Relaxed structures from a DFT study of an adatom of Bi on free-standing monolayer 1T-HfSe2

They can include metastable forms and reference structures, such as a clean host or a free molecule. Learned potentials proposed many of the starting structures, and made any amorphous part.

A slab (BiHf36Se72, charge +1, net moment 2 μB), relaxed in rev-vdW-DF2:
109
Lattice="22.4991 0 0 -11.2495 19.4848 0 0 0 19" pbc="T T F"
Se 5.703 1.131 6.648
Se 13.125 13.982 6.641
Se -7.507 17.325 6.649
Se 1.874 1.077 6.661
Se 9.394 1.101 6.718
Se 13.125 1.099 6.727
Se 16.857 1.1 6.721
Se 20.549 1.13 6.654
Se -0.018 4.336 6.694
Se 3.768 4.336 6.693
Se 7.521 4.34 6.727
Se 11.257 4.335 6.748
Se 14.993 4.335 6.748
Se 18.729 4.339 6.728
Se -1.887 7.572 6.71
Se 1.875 7.576 6.692
Se 5.638 7.572 6.71
Se 9.385 7.569 6.732
Se 13.125 7.567 6.747
Se 16.864 7.568 6.732
Se -3.757 10.81 6.699
Se -0.001 10.82 6.688
Se 3.752 10.82 6.688
Se 7.508 10.811 6.701
Se 11.252 10.798 6.717
Se 14.997 10.798 6.716
Se -5.628 14.051 6.672
Se -1.872 14.07 6.673
Se 1.876 14.074 6.681
Se 5.623 14.071 6.676
Se 9.379 14.053 6.675
Se -3.734 17.335 6.673
Se 0.006 17.335 6.694
Se 3.746 17.335 6.696
Se 7.486 17.336 6.678
Se 11.258 17.328 6.655
Hf 3.864 0.064 8.121
Hf 22.385 0.066 8.131
Hf 13.126 16.105 8.12
Hf 1.876 3.259 8.235
Hf -3.737 12.987 8.246
Hf 7.488 12.988 8.249
Hf -5.612 16.23 8.212
Hf -1.866 16.228 8.246
Hf 5.617 16.228 8.248
Hf 9.363 16.231 8.217
Hf 7.548 -0.002 8.282
Hf 11.264 0.001 8.292
Hf 14.986 0.001 8.294
Hf 18.702 -0.002 8.287
Hf -1.896 3.289 8.297
Hf 5.647 3.289 8.294
Hf 9.388 3.255 8.321
Hf 13.125 3.252 8.329
Hf 16.863 3.255 8.322
Hf -3.757 6.506 8.305
Hf 0.005 6.505 8.268
Hf 3.746 6.505 8.267
Hf 7.507 6.506 8.305
Hf 11.254 6.493 8.33
Hf 14.996 6.493 8.329
Hf -5.618 9.73 8.296
Hf -1.87 9.744 8.269
Hf 1.875 9.746 8.266
Hf 5.621 9.744 8.269
Hf 9.368 9.73 8.297
Hf 13.125 9.729 8.316
Hf -7.474 12.949 8.278
Hf 11.224 12.949 8.279
Hf 0.004 12.987 8.255
Hf 3.746 12.987 8.256
Hf 1.875 16.233 8.258
Se -9.371 18.395 9.679
Se 0.007 2.133 9.807
Se 3.745 2.131 9.802
Se 1.876 5.397 9.836
Se 0.005 8.661 9.845
Se 3.746 8.661 9.845
Se -1.874 11.916 9.834
Se 1.875 11.911 9.836
Se 5.624 11.915 9.836
Se -7.517 15.173 9.788
Se -3.761 15.162 9.814
Se -0.004 15.152 9.83
Se 3.753 15.152 9.832
Se 7.512 15.162 9.817
Se 11.27 15.173 9.79
Se -5.65 18.407 9.79
Se 9.401 18.407 9.796
Se 7.493 2.157 9.864
Se 11.249 2.153 9.89
Se 15 2.153 9.89
Se 18.756 2.158 9.867
Se -1.861 5.417 9.87
Se 5.612 5.416 9.868
Se 9.367 5.416 9.894
Se 13.125 5.413 9.906
Se 16.882 5.416 9.894
Se -3.738 8.669 9.87
Se 7.489 8.669 9.871
Se 11.243 8.668 9.89
Se 15.007 8.668 9.889
Se -5.613 11.919 9.853
Se 9.364 11.919 9.854
Se 13.125 11.919 9.856
Se -1.877 18.386 9.853
Se 1.875 18.387 9.861
Se 5.627 18.386 9.856
Bi -9.334 18.425 12.359

A slab (BiHf36Se72, net moment 1 μB), relaxed in rev-vdW-DF2:
109
Lattice="22.4991 0 0 -11.2495 19.4848 0 0 0 19" pbc="T T F"
Se -3.755 10.823 6.944
Se -0.001 10.822 6.94
Se -1.883 14.076 6.937
Se 1.877 14.075 6.939
Se 0 17.325 6.941
Se 5.638 1.125 6.987
Se 9.373 1.093 6.963
Se 13.133 1.086 6.953
Se 16.897 1.078 6.991
Se 0.002 4.309 6.992
Se 3.749 4.325 7.012
Se 7.489 4.331 6.992
Se 11.25 4.335 6.968
Se 15.017 4.321 6.97
Se 18.765 4.314 6.992
Se -1.867 7.562 6.961
Se 1.868 7.566 6.967
Se 5.628 7.574 6.976
Se 9.375 7.578 6.977
Se 13.121 7.576 6.97
Se 16.876 7.57 6.956
Se 3.751 10.824 6.951
Se 7.505 10.824 6.976
Se 11.244 10.834 6.995
Se 14.99 10.822 6.967
Se 13.094 14.039 6.989
Se -5.644 14.087 6.972
Se 5.631 14.084 6.967
Se 9.38 14.075 7.013
Se -3.773 17.328 6.97
Se 3.767 17.32 6.959
Se 7.519 17.329 6.991
Se -7.555 17.351 7.072
Se 1.774 1.03 7.176
Se 20.736 1.018 7.155
Se 11.245 17.433 7.177
Hf 11.27 0.003 8.52
Hf 3.836 0.094 8.541
Hf 13.134 3.244 8.533
Hf 9.389 3.251 8.549
Hf -3.737 6.484 8.539
Hf 3.736 6.509 8.547
Hf 15.008 6.489 8.535
Hf -1.876 9.738 8.518
Hf 1.869 9.744 8.523
Hf 5.616 9.747 8.533
Hf 16.883 9.723 8.524
Hf -3.747 12.988 8.514
Hf 0 12.989 8.509
Hf 3.745 12.995 8.522
Hf 7.48 12.994 8.547
Hf 13.086 16.114 8.542
Hf -1.871 16.236 8.513
Hf 1.878 16.24 8.517
Hf 3.765 19.479 8.537
Hf 18.757 0.012 8.584
Hf 16.883 3.243 8.573
Hf 20.619 3.234 8.585
Hf 1.883 3.261 8.59
Hf 5.644 3.29 8.611
Hf -0.006 6.481 8.561
Hf 7.506 6.507 8.555
Hf 11.259 6.49 8.552
Hf 9.367 9.731 8.556
Hf 13.129 9.729 8.553
Hf -7.477 12.958 8.562
Hf 11.222 12.952 8.614
Hf -5.628 16.239 8.578
Hf 9.365 16.223 8.59
Hf 5.633 16.25 8.56
Hf -3.711 19.481 8.559
Hf 0 -0.001 8.983
Se 7.525 2.167 10.136
Se 11.26 2.158 10.111
Se 14.99 2.159 10.119
Se -1.887 5.449 10.146
Se 5.624 5.442 10.148
Se 9.38 5.415 10.125
Se 13.133 5.407 10.115
Se 16.875 5.423 10.121
Se -3.745 8.67 10.104
Se -0.004 8.676 10.104
Se 3.74 8.679 10.113
Se 7.489 8.666 10.129
Se 11.25 8.653 10.127
Se 15.011 8.654 10.114
Se -5.604 11.896 10.111
Se -1.874 11.911 10.087
Se 1.865 11.914 10.092
Se 5.603 11.906 10.113
Se 9.347 11.894 10.15
Se 13.135 11.885 10.139
Se -7.484 15.109 10.138
Se -3.733 15.146 10.107
Se -0.003 15.153 10.086
Se 3.733 15.151 10.103
Se -5.576 18.413 10.137
Se -1.854 18.391 10.108
Se 1.868 18.394 10.101
Se 5.586 18.395 10.144
Se 3.77 2.177 10.192
Se 18.729 2.176 10.177
Se 1.884 5.456 10.151
Se 7.466 15.126 10.15
Se 11.249 15.132 10.193
Se 0.002 2.39 10.281
Se -9.11 18.251 10.263
Se 9.179 18.288 10.28
Bi -10.817 19.232 12.063

A slab (BiHf36Se72, charge -1), relaxed in r2SCAN+rVV10:
109
Lattice="22.5286 0 0 -11.2643 19.5103 0 0 0 19" pbc="T T F"
Se 15.028 4.3 7.146
Se 13.127 7.575 7.098
Se 16.905 7.578 7.102
Se 15.019 10.846 7.097
Se -3.725 10.855 7.125
Se 11.24 10.861 7.137
Se 9.341 1.055 7.245
Se 13.147 1.052 7.199
Se 7.494 4.325 7.225
Se 11.251 4.31 7.156
Se 18.781 4.311 7.193
Se -1.821 7.558 7.193
Se 5.585 7.561 7.239
Se 9.36 7.585 7.151
Se 0.028 10.837 7.189
Se 3.748 10.84 7.216
Se 7.485 10.859 7.19
Se -1.864 14.117 7.19
Se 1.892 14.101 7.209
Se 5.637 14.121 7.243
Se 13.128 14.104 7.182
Se -5.627 14.153 7.189
Se -0.003 17.338 7.222
Se 3.782 17.334 7.247
Se 16.951 1.041 7.27
Se 1.883 7.545 7.289
Se 9.377 14.162 7.262
Se -3.787 17.37 7.292
Se 7.55 17.367 7.344
Se 0.112 4.247 7.444
Se -7.527 17.486 7.44
Se 5.498 1.018 7.461
Se 20.781 1.008 7.515
Se 3.633 4.253 7.457
Se 11.262 17.494 7.51
Se 1.834 1.058 7.719
Hf -5.632 9.754 8.639
Hf 13.142 9.753 8.647
Hf 13.131 3.249 8.709
Hf -3.757 6.514 8.705
Hf 11.263 6.502 8.677
Hf 15.019 6.503 8.653
Hf 9.379 9.747 8.7
Hf -1.878 9.752 8.712
Hf -7.5 12.996 8.697
Hf -3.757 13.007 8.711
Hf 0.001 13.007 8.745
Hf 11.26 0 8.77
Hf 9.384 3.25 8.763
Hf 16.877 3.248 8.762
Hf 5.643 3.258 8.822
Hf 20.593 3.271 8.801
Hf 7.506 6.502 8.759
Hf 1.877 9.743 8.785
Hf 5.63 9.751 8.761
Hf 3.757 13.007 8.778
Hf 7.512 13.014 8.778
Hf 11.252 12.989 8.751
Hf 13.129 16.194 8.785
Hf -1.889 16.264 8.789
Hf 1.879 16.26 8.782
Hf 5.649 16.268 8.845
Hf 3.763 19.508 8.787
Hf 7.493 0.011 8.886
Hf 18.798 0.013 8.933
Hf -0.009 6.484 8.857
Hf 3.756 6.484 8.882
Hf -5.654 16.259 8.853
Hf 9.41 16.27 8.93
Hf 3.696 0.029 9.284
Hf 1.873 3.188 9.278
Hf 0.038 0.02 9.385
Se 13.147 5.44 10.235
Se -3.785 8.702 10.24
Se 11.283 8.668 10.23
Se 15.018 8.672 10.202
Se -5.621 11.881 10.237
Se 13.157 11.875 10.248
Se 11.29 2.18 10.305
Se 14.991 2.189 10.309
Se 9.421 5.441 10.287
Se 16.863 5.458 10.256
Se -0.028 8.721 10.337
Se 7.534 8.689 10.298
Se -1.887 11.917 10.276
Se 1.867 11.933 10.322
Se 5.631 11.916 10.327
Se 9.392 11.888 10.299
Se -7.46 15.027 10.347
Se -3.729 15.124 10.337
Se 0.003 15.158 10.324
Se 1.87 18.427 10.334
Se 7.589 2.193 10.387
Se 18.686 2.226 10.407
Se -1.976 5.536 10.355
Se 5.694 5.478 10.384
Se 3.765 8.719 10.362
Se 7.48 15.125 10.406
Se 11.273 15.065 10.397
Se 3.735 15.161 10.353
Se -1.833 18.41 10.368
Se 5.576 18.422 10.411
Se 1.877 5.549 10.539
Se -5.524 18.359 10.541
Se 9.256 18.35 10.621
Se 4.051 2.342 10.683
Se -0.315 2.621 10.711
Se -9.16 17.918 10.699
Bi 1.27 0.724 11.903

A slab (BiHf36Se72, charge -1), relaxed in rev-vdW-DF2:
109
Lattice="22.4991 0 0 -11.2495 19.4848 0 0 0 19" pbc="T T F"
Se 15.007 4.29 7.139
Se 13.103 7.565 7.092
Se 16.884 7.572 7.099
Se -3.715 10.845 7.141
Se 15 10.836 7.1
Se 11.219 10.85 7.141
Se 13.128 1.041 7.21
Se 7.48 4.318 7.236
Se 11.23 4.299 7.158
Se 18.754 4.309 7.182
Se -1.815 7.551 7.204
Se 9.339 7.576 7.158
Se 0.031 10.825 7.216
Se 3.742 10.829 7.247
Se 7.467 10.848 7.211
Se -5.617 14.137 7.207
Se -1.86 14.098 7.218
Se 1.89 14.081 7.241
Se 13.11 14.084 7.184
Se -0.001 17.31 7.248
Se 9.326 1.047 7.261
Se 16.93 1.029 7.278
Se 1.881 7.538 7.312
Se 5.572 7.553 7.26
Se 5.627 14.104 7.274
Se 9.358 14.145 7.28
Se -3.782 17.343 7.316
Se 3.779 17.304 7.273
Se 0.119 4.246 7.443
Se 7.54 17.342 7.366
Se -7.512 17.464 7.448
Se 5.495 1.011 7.469
Se 20.753 0.996 7.509
Se 3.626 4.253 7.466
Se 11.24 17.472 7.51
Se 1.833 1.055 7.726
Hf 13.107 3.243 8.724
Hf -3.754 6.506 8.722
Hf 11.248 6.494 8.691
Hf 14.999 6.493 8.659
Hf -1.88 9.738 8.749
Hf 9.363 9.728 8.725
Hf 13.123 9.741 8.66
Hf 16.871 9.739 8.66
Hf -7.491 12.979 8.725
Hf 11.245 -0.001 8.804
Hf 5.629 3.248 8.84
Hf 9.368 3.245 8.793
Hf 16.847 3.242 8.774
Hf 20.555 3.267 8.794
Hf 7.495 6.489 8.793
Hf 1.871 9.729 8.83
Hf 5.623 9.738 8.804
Hf -3.755 12.987 8.751
Hf 0 12.989 8.794
Hf 3.753 12.989 8.83
Hf 7.503 12.997 8.82
Hf 11.232 12.967 8.776
Hf -1.888 16.24 8.833
Hf 1.877 16.239 8.83
Hf 13.108 16.165 8.796
Hf 3.758 19.482 8.818
Hf 7.489 0.01 8.926
Hf -0.011 6.475 8.889
Hf 3.755 6.48 8.923
Hf -5.648 16.237 8.894
Hf 5.645 16.248 8.893
Hf 18.773 0.015 8.966
Hf 9.401 16.248 8.967
Hf 3.698 0.023 9.301
Hf 1.87 3.194 9.293
Hf 0.037 0.02 9.391
Se 14.995 8.656 10.233
Se 14.974 2.193 10.346
Se 9.411 5.432 10.33
Se 13.13 5.434 10.263
Se 16.836 5.45 10.284
Se -3.786 8.685 10.283
Se 11.272 8.652 10.264
Se -5.62 11.861 10.285
Se -1.89 11.897 10.336
Se 9.386 11.869 10.348
Se 13.138 11.853 10.286
Se 7.576 2.191 10.434
Se 11.28 2.182 10.35
Se 18.665 2.234 10.439
Se -1.982 5.52 10.391
Se 5.685 5.466 10.433
Se -0.032 8.704 10.393
Se 3.76 8.705 10.424
Se 7.53 8.677 10.351
Se 1.863 11.916 10.388
Se 5.627 11.898 10.391
Se -7.46 15.006 10.395
Se 11.267 15.045 10.441
Se -3.727 15.103 10.396
Se 0.002 15.138 10.389
Se 3.732 15.144 10.418
Se -1.83 18.388 10.426
Se 1.869 18.409 10.391
Se 7.476 15.107 10.467
Se 5.572 18.405 10.466
Se 1.868 5.537 10.591
Se -5.52 18.333 10.595
Se 4.054 2.344 10.74
Se -0.331 2.614 10.738
Se -9.153 17.885 10.74
Se 9.259 18.335 10.673
Bi 1.347 0.774 11.908
